In8SeS7 (R3m)

In8SeS7 was modelled from InS (R-3m; itself a constructed crystal) by replacing 12.5% of the S by Se in an ordered pattern.

HSE06+D3: hybrid DFT (VASP), gave the structure
G0W0@r2SCAN: many-body GW (VASP), at the HSE06+D3 geometry

Computing times, on virtual CPUs of a shared Intel Xeon server
Method | k-points | One run
HSE06+D3 (VASP) | 2×2×2 | 3.5 min on 16 CPUs
r2SCAN+D3(BJ) (VASP) | 4×4×4 | 3.5 min on 4 CPUs
G0W0@r2SCAN (VASP) | 2×2×2 | 18 min on 16 CPUs
evGW0@PBEsol (VASP) | 2×2×2 | 20 min on 16 CPUs
One run is the wall time to compute the 16-atom cell from scratch, at fixed geometry with those k-points, plus any analysis of its bands, orbitals and charges, which differs between methods. Semilocal runs correct the energies, forces and stresses of HSE06+D3 (VASP) for a coarse k-mesh, and a single run's time leaves them out.

The G0W0@r2SCAN gap is rough, as its basis and k-mesh aren't fully converged. HSE06+D3 (VASP): In tests on layered crystals, this functional mostly had a layer's own lattice within 1%, but put the layers 2 to 3% too far apart. The HSE06+D3 k-mesh is coarse, which can put its gap about 0.05 eV off.

The crystal is trigonal (R3m). Its primitive cell in POSCAR format:
In8SeS7
1.0
7.7977 0 0
3.8989 -6.753 0
-3.8989 2.251 -8.351
Se S In
1 7 8
Direct
0.7739 0.7739 0.3216
0.7672 0.2678 0.3027
0.2678 0.7672 0.3027
0.2678 0.2678 0.3027
0.7321 0.2318 0.6959
0.7321 0.7321 0.6959
0.2311 0.2311 0.6932
0.2318 0.7321 0.6959
0.9444 0.9444 0.8331
0.9445 0.4433 0.831
0.4433 0.9445 0.831
0.4433 0.4433 0.831
0.5536 0.0581 0.1653
0.5536 0.5536 0.1653
0.0558 0.0558 0.1674
0.0581 0.5536 0.1653

Band gap (eV): HSE06+D3 gives 1.66, G0W0@r2SCAN gives 1.83
Volume per atom (Å³): HSE06+D3 gives 27.48

In HSE06+D3 the gap is direct in this ordered cell; the valence edge is mainly S p; the conduction edge is mainly In s and S s. The self-consistent evGW0@PBEsol in the program VASP gives a band gap of 1.67 eV. Rev-vdW-DF2 in the program VASP disagrees on the band gap, giving 0.54 eV. r2SCAN+D3(BJ) in the program VASP disagrees on the band gap, giving 1.16 eV.

At 0 K, the machine-learned potential MACE-MPA-0+D3(BJ) finds no imaginary vibration in a supercell of 64 atoms.